Relaxed structures: amorphous Al54Hf32Zr14 oxide

A learned potential made each cell by melting and quenching, and DFT then relaxed it at 0 K.

A cell of the glass, with its volume free (Al20Hf12O64Zr5), relaxed in r2SCAN+rVV10:
101
Lattice="10.6141 0 0 0 10.6141 0 0 0 10.6141" pbc="T T T"
O 1.306 1.189 0.104
O 5.636 5.148 0.272
O 8.873 7.504 0.322
Hf 0.247 7.985 0.274
Al 10.217 0.624 0.355
Al 6.18 6.942 0.394
O 4.534 7.52 0.358
O 2.946 5.105 0.538
O 10.477 5.774 0.615
O 6.543 8.712 0.849
O 8.632 10.476 0.891
Al 8.667 5.73 1.014
O 0.89 3.508 1.141
O 1.814 7.19 1.235
O 3.94 2.279 1.313
O 8.931 4.086 1.624
O 6.946 1.332 1.666
O 4.581 10.424 1.709
Zr 4.54 4.286 1.767
Hf 1.971 2.007 1.947
O 7.307 6.485 1.856
Hf 8.157 8.672 2.021
Hf 1.398 5.326 2.09
O 10.323 1.153 2.169
O 10.287 8.68 2.157
Al 5.278 1.421 2.257
O 1.993 10.528 2.378
Al 8.498 1.036 2.527
O 5.758 3.138 2.839
O 2.756 3.926 2.845
O 5.131 5.772 3.025
Al 9.22 3.891 3.33
Hf 0.312 10.18 3.469
O 8.585 10.205 3.568
O 8.383 2.355 3.745
O 0.196 4.491 3.657
Al 6.815 6.201 3.671
O 4.255 8.326 3.75
Zr 3.563 10.086 3.714
O 2.187 6.081 3.874
O 7.877 7.648 3.918
O 5.033 0.89 3.956
O 1.866 1.965 4.028
O 7.794 4.757 4.037
Al 6.881 3.239 4.147
Hf 4.016 6.555 4.552
O 1.77 9.913 4.842
Zr 1.957 4.007 4.887
O 10.323 0.751 5.063
O 5.986 6.383 5.313
Al 8.801 0.047 5.536
O 5.984 2.782 5.527
O 3.81 4.742 5.558
Al 5.451 0.959 5.723
Al 8.146 7.807 5.655
O 7.088 0.308 5.889
O 9.517 8.917 5.86
O 4.049 10.336 5.95
Zr 1.531 1.15 6.014
O 0.54 3.041 6.215
O 3.024 2.508 6.263
O 6.756 8.562 6.502
O 1.403 5.471 6.628
O 3.836 7.261 6.584
Hf 4.694 3.496 6.872
O 8.117 6.519 6.883
Al 3.637 9.059 7.093
Hf 5.882 6.932 7.334
O 1.881 8.546 7.337
O 9.024 0.256 7.429
Al 2.183 6.815 7.413
O 5.327 1.513 7.485
Al 0.491 4.232 7.48
Hf 10.429 9.336 7.828
Hf 7.162 10.037 7.83
O 1.327 0.306 7.904
O 5.906 4.851 7.907
O 4.973 8.853 8.296
O 9.711 4.745 8.354
O 8.534 8.717 8.496
Hf 8.76 6.608 8.747
O 0.076 7.418 8.827
O 4.012 3.32 8.924
O 2.828 6.166 8.934
O 1.244 3.772 9.049
Al 4.952 1.728 9.188
O 6.717 6.926 9.25
Al 2.79 4.424 9.52
O 6.383 0.176 9.644
O 3.752 0.506 9.611
Al 6.486 4.387 9.559
Al 2.015 10.61 9.605
O 6.415 2.634 9.877
O 0.108 9.826 9.915
O 8.134 4.979 10.071
O 2.585 8.905 10.102
O 9.157 1.94 10.233
Zr 10.086 3.779 10.279
Al 2.968 7.084 10.502
Al 7.477 1.263 10.593
Hf 4.782 9.525 10.553

A cell of the glass, with its volume free (Al20Hf12O64Zr5), relaxed in r2SCAN+rVV10:
101
Lattice="10.6129 0 0 0 10.6129 0 0 0 10.6129" pbc="T T T"
Al 3.024 3.45 0.101
O 5.625 0.089 0.189
O 6.905 3.17 0.517
O 8.614 6.125 0.46
O 3.921 8.327 0.485
O 10.355 8.675 0.5
O 6.957 8.246 0.792
O 0.217 0.651 0.874
Al 5.444 9.122 0.993
Zr 9.216 10.192 1.394
Hf 2.298 0.861 1.493
Hf 5.768 1.782 1.546
O 2.042 2.993 1.459
Al 4.896 5.047 1.515
O 6.443 5.771 1.462
Hf 10.292 6.894 1.519
Hf 8.44 4.224 1.583
O 0.007 4.609 1.596
O 7.668 0.968 1.855
Al 7.413 7.093 2.219
O 4.911 3.509 2.343
O 3.578 5.851 2.308
O 4.157 0.773 2.414
Zr 3.055 7.969 2.409
O 1.262 7.071 2.586
O 8.835 8.341 2.571
O 1.995 9.72 2.564
O 9.551 2.763 2.73
Al 0.737 3.258 2.741
O 4.968 8.929 2.701
O 8.795 5.865 2.845
O 1.381 1.558 3.239
O 7.28 3.846 3.445
O 9.694 10.551 3.623
Hf 8.195 1.651 3.759
O 6.038 1.782 3.755
Al 2.864 5.459 3.909
O 6.865 7.07 3.925
O 7.111 10.207 3.916
O 1.342 4.434 4.049
Al 5.562 3.493 4.098
Al 8.537 9.262 4.068
Hf 5.107 10.482 4.091
O 3.207 7.224 4.347
Hf 1.263 10.536 4.407
O 4.13 4.411 4.742
Hf 8.071 5.347 4.696
O 3.152 10.142 5.049
O 9.3 3.875 5.276
O 9.675 6.455 5.357
Al 6.661 7.826 5.503
O 0.885 8.581 5.626
O 8.29 1.288 5.739
O 8.314 8.615 5.676
O 5.397 8.954 5.662
O 0.659 1.146 5.762
Al 2.44 7.638 5.848
O 6.373 3.659 5.931
Hf 0.294 4.92 5.863
O 5.044 0.841 5.982
O 2.282 5.761 6.105
O 6.987 6.27 6.312
Al 3.52 4.46 6.424
Al 4.195 9.931 6.597
Hf 9.93 8.051 6.789
Zr 6.618 1.61 6.952
Hf 9.883 1.649 7.02
O 3.291 8.443 7.135
O 3.012 3.035 7.204
Al 6.332 4.919 7.202
O 0.26 3.496 7.29
O 0.123 6.322 7.542
O 4.642 5.178 7.566
O 9.698 10.13 7.632
O 6.737 10.478 7.936
O 8.31 2.36 8.101
Al 1.621 2.795 8.136
O 4.089 10.463 8.352
O 8.384 8.025 8.479
Al 8.171 9.811 8.538
O 0.758 1.323 8.566
O 1.029 8.556 8.673
O 5.893 2.328 8.763
O 7.137 4.909 8.784
Al 1.054 6.795 8.918
Al 4.281 5.884 9.136
O 2.762 6.687 9.075
O 5.416 7.199 9.238
Zr 3.172 8.796 9.21
Al 4.922 0.992 9.416
Al 7.585 3.243 9.453
O 1.659 3.758 9.624
Hf 0.3 10.263 9.609
Zr 7.318 6.85 9.748
O 8.813 10.465 10.024
O 9.209 3.644 10.278
O 0.443 6.103 10.331
O 2.238 10.243 10.324
Al 0.184 4.357 10.46
O 4.206 4.745 10.496
O 3.874 1.916 10.586

A cell of the glass, with its volume free (Al20Hf12O64Zr5), relaxed in r2SCAN+rVV10:
101
Lattice="10.5574 0 0 0 10.5574 0 0 0 10.5574" pbc="T T T"
O 5.872 7.984 0.083
O 6.488 3.87 0.169
Al 5.704 6.209 0.192
O 7.706 9.805 0.237
Al 1.02 10.159 0.229
O 10.039 0.363 0.279
Al 8.366 4.551 0.452
O 2.051 3.902 0.746
O 7.373 6.111 0.831
O 4.86 10.376 0.758
O 2.323 0.464 1.042
O 10.026 5.218 1.094
O 4.205 5.863 1.117
O 4.547 2.303 1.399
Hf 0.074 7.143 1.443
Zr 7.322 8.084 1.55
O 1.056 8.95 1.538
Zr 8.969 1.496 1.61
Al 6.248 3.204 1.823
O 6.97 1.536 1.945
Al 5.575 0.522 2.178
O 7.948 3.786 2.315
Hf 0.928 4.256 2.328
Al 3.281 6.712 2.337
Al 2.372 9.781 2.357
O 1.595 6.206 2.505
O 9.128 7.988 2.583
O 3.529 8.479 2.609
O 10.288 2.648 2.677
O 6.333 9.582 2.857
Al 3.863 2.675 3.013
O 6.096 7.029 2.96
O 9.656 0.254 3.14
O 5.247 3.845 3.238
O 2.175 2.929 3.469
O 4.611 1.134 3.628
Al 8.77 3.856 3.946
O 10.092 5.064 3.873
O 3.797 6.123 3.904
O 1.859 10.392 3.926
Hf 5.036 8.617 4.085
Hf 0.483 1.523 4.347
Hf 9.351 9.116 4.339
Zr 5.795 5.554 4.361
O 0.509 8.007 4.687
O 9.271 2.436 5.012
O 7.484 4.562 5.029
Al 10.287 6.303 5.182
Al 1.734 9.14 5.206
O 8.773 7.377 5.335
Al 5.08 1.187 5.395
O 5.919 7.474 5.387
O 3.195 8.105 5.368
Al 3.054 6.311 5.528
O 7.806 9.762 5.457
O 4.865 10.001 5.633
O 6.703 1.66 5.701
O 10.277 10.544 5.674
O 1.431 5.766 5.837
O 4.485 5.455 6.146
O 1.303 1.912 6.197
O 4.016 2.191 6.323
Hf 8.35 1.027 6.421
O 9.732 5.254 6.584
Hf 7.355 8.19 6.707
O 1.992 9.832 6.791
Hf 7.977 4.471 7.096
O 6.944 6.215 7.315
Hf 3.892 9.068 7.285
Al 0.989 0.567 7.381
Al 0.771 5.117 7.446
Zr 2.656 2.848 7.552
Al 5.362 5.508 7.653
O 8.385 2.627 7.778
O 6.077 3.896 7.809
O 5.734 8.552 7.947
O 2.527 4.85 8.035
O 2.974 7.5 8.008
O 8.809 8.049 8.11
O 7.626 10.302 8.107
O 10.008 0.813 8.236
O 0.497 3.517 8.231
O 0.389 6.54 8.428
O 2.086 1.291 8.751
Al 9.759 2.555 8.894
Al 1.581 7.678 9.007
O 3.964 10.131 8.966
Al 9.314 6.657 9.051
O 8.589 5.081 9.177
Al 5.769 3.074 9.298
O 4.866 5.747 9.285
O 0.823 9.261 9.288
Hf 9.146 9.696 9.327
O 3.933 3.13 9.371
O 5.761 1.35 9.489
Hf 5.967 9.82 9.584
Zr 2.967 5.122 10.053
Hf 3.726 1.225 10.234
O 9.121 2.829 10.54
O 1.834 6.821 10.537
O 9.428 7.75 10.477

A cell of the glass, with its volume free (Al20Hf12O64Zr5), relaxed in r2SCAN+rVV10:
101
Lattice="10.4126 0 0 0 10.4126 0 0 0 10.4126" pbc="T T T"
O 6.242 4.632 0.027
O 8.87 3.788 0.073
Hf 2.953 2.7 0.218
O 1.113 8.811 0.614
Al 7.74 8.215 0.676
O 4.845 10.056 0.653
Hf 5.398 6.436 0.823
O 1.862 4.292 0.855
Hf 3.061 8.839 1.021
Al 0.402 7.312 1.257
O 10.238 0.409 1.387
O 7.37 2.093 1.382
O 4.831 2.367 1.583
Al 6.227 3.691 1.587
O 2.307 1.593 1.747
O 7.727 9.696 1.68
Zr 6.141 0.569 1.846
O 7.19 6.927 1.753
O 10.165 5.708 1.931
O 4.425 7.663 2.076
O 1.939 6.959 2.176
O 5.036 4.97 2.266
O 9.647 8.067 2.52
Al 9.324 9.782 2.51
Al 0.665 1.529 2.568
O 7.576 4.328 2.615
O 10.353 3.112 2.769
Zr 1.567 5.041 2.769
O 2.68 9.482 2.944
Zr 8.543 6.15 3.083
Zr 3.774 1.735 3.538
Al 8.761 3.354 3.52
O 2.944 3.648 3.641
Al 3.435 7.857 3.613
O 9.812 0.535 3.744
O 5.584 0.581 3.66
Al 4.498 4.738 3.973
O 1.676 1.574 4.145
O 3.221 6.066 4.154
O 4.991 8.418 4.366
O 5.241 3.156 4.475
O 9.113 4.795 4.511
O 7.905 2.24 4.599
O 7.89 7.254 4.699
Hf 1.559 10.049 4.93
O 1.141 4.796 4.996
Al 6.17 7.346 5.029
O 3.617 0.398 5.075
Al 8.676 0.722 5.145
O 5.613 5.687 5.143
O 2.336 8.187 5.104
Al 1.748 3.081 5.233
O 7.57 9.753 5.197
O 10.218 9.269 5.502
Hf 5.344 9.992 5.68
Al 6.523 2.949 5.755
Al 8.735 8.418 5.774
Zr 1.965 6.421 5.97
O 0.24 2.683 6.09
O 10.254 6.694 6.335
O 2.963 3.06 6.441
Hf 9.787 4.555 6.477
O 6.196 1.335 6.566
O 7.786 3.999 6.63
O 5.958 8.093 6.607
O 1.644 0.377 6.817
O 8.879 0.898 6.905
Al 5.329 5.566 6.896
O 3.654 6.029 7.14
O 5.482 3.835 7.264
O 4.002 9.662 7.362
O 8.46 8.167 7.525
Al 3.936 3.205 7.816
O 1.142 5.086 7.838
O 1.834 7.698 7.808
Al 7.419 0.951 7.861
Hf 0.177 1.46 7.856
Al 2.196 9.479 7.962
O 6.491 6.116 8.072
O 9.61 3.281 8.207
Al 6.804 7.965 8.173
Hf 10.169 7.428 8.333
O 6.618 9.908 8.469
O 9.106 5.648 8.61
O 0.438 9.644 8.57
Hf 7.462 4.363 8.7
Hf 4.726 0.03 9.035
O 4.097 1.885 9.013
O 7.146 2.265 9.025
Hf 2.656 6.067 8.963
O 3.506 4.272 9.22
O 9.251 0.851 9.533
O 1.284 2.436 9.455
O 2.89 9.817 9.577
Hf 0.179 4.334 9.699
O 0.795 6.413 9.998
O 6.458 7.84 9.956
O 3.771 7.176 10.142
O 9.249 8.293 10.217
Al 10.275 9.884 10.236
Al 8.36 2.121 10.344

A cell of the glass, with its volume free (Al20Hf12O64Zr5), relaxed in r2SCAN+rVV10:
101
Lattice="10.5896 0 0 0 10.5896 0 0 0 10.5896" pbc="T T T"
Al 8.281 2.741 0.138
O 6.715 6.698 0.075
O 7.695 9.123 0.232
O 7.122 1.411 0.337
O 1.929 6.786 0.317
Al 9.13 8.076 0.269
Al 2.485 0.803 0.493
O 4.666 8.263 0.505
O 10.507 9.198 0.542
O 4.32 0.781 0.746
Zr 5.751 4.978 0.71
O 7.676 4.231 0.837
O 9.881 3.041 0.859
O 10.027 6.672 1.002
Al 7.551 10.545 1.259
Hf 2.544 4.299 1.762
O 2.658 2.254 1.9
O 4.081 5.634 1.878
Al 1.046 7.079 1.86
O 2.15 10.308 1.936
Hf 9.378 4.79 2.013
Hf 4.043 9.435 2.023
Al 4.421 1.813 2.183
Al 0.122 9.892 2.209
O 6.136 10.054 2.165
O 5.331 3.275 2.348
O 8.944 10.533 2.319
O 0.947 5.26 2.369
O 2.758 7.723 2.573
O 8.247 5.941 3.004
O 0.446 8.292 3.091
O 0.431 0.685 3.288
Al 4.195 6.779 3.408
O 4.102 0.648 3.487
O 9.339 3.314 3.512
Al 2.173 0.723 3.615
O 4.842 8.513 3.659
O 3.226 4.095 3.848
O 5.653 5.747 3.846
Al 6.636 9.624 3.805
Al 5.028 4.081 3.891
Zr 9.276 1.275 4.139
O 7.318 0.775 4.234
Al 1.847 8.044 4.295
Al 7.327 6.462 4.424
O 7.555 8.262 4.372
O 2.446 9.726 4.531
O 3.091 6.672 4.785
O 1.998 1.942 4.95
Al 2.049 3.756 5.145
Al 9.418 4.04 5.175
Al 4.11 9.779 5.173
O 5.745 3.243 5.251
O 0.493 4.435 5.314
O 5.872 9.901 5.397
O 8.084 5.117 5.465
O 10.004 0.178 5.799
O 8.767 2.516 5.913
Hf 6.16 1.324 5.996
O 1.284 7.742 5.989
O 6.444 6.758 6.094
O 4.175 0.655 6.409
O 3.991 8.635 6.521
Hf 7.125 8.599 6.572
Zr 6.422 4.767 6.705
O 8.982 8.145 6.701
O 2.802 3.571 6.783
Hf 3.087 6.84 6.848
Hf 2.31 1.6 6.936
Hf 0.08 9.088 6.884
O 7.457 0.194 7.137
O 4.51 5.359 7.224
O 1.86 10.298 7.432
Hf 9.196 1.241 7.493
O 0.54 2.169 7.765
O 6.063 2.429 7.757
O 2.092 5.69 8.253
Hf 3.635 9.73 8.266
O 7.205 4.948 8.463
O 6.656 7.926 8.452
O 9.979 10.287 8.506
Zr 3.521 4.181 8.701
O 3.575 7.797 8.683
O 0.812 8.265 8.653
O 3.493 1.753 8.765
Al 7.543 6.503 9.085
O 8.889 2.324 9.155
O 10.211 4.703 9.156
O 5.431 10.1 9.225
O 9.107 7.198 9.343
Zr 0.489 6.4 9.411
Hf 5.477 1.558 9.474
Al 0.739 9.895 9.635
Hf 0.318 2.924 9.66
O 4.332 5.644 9.93
O 2.555 9.87 10.008
Al 6.159 8.526 10.057
O 5.07 3.378 10.215
O 2.101 3.86 10.347
Al 3.525 7.144 10.286
O 0.913 1.057 10.353
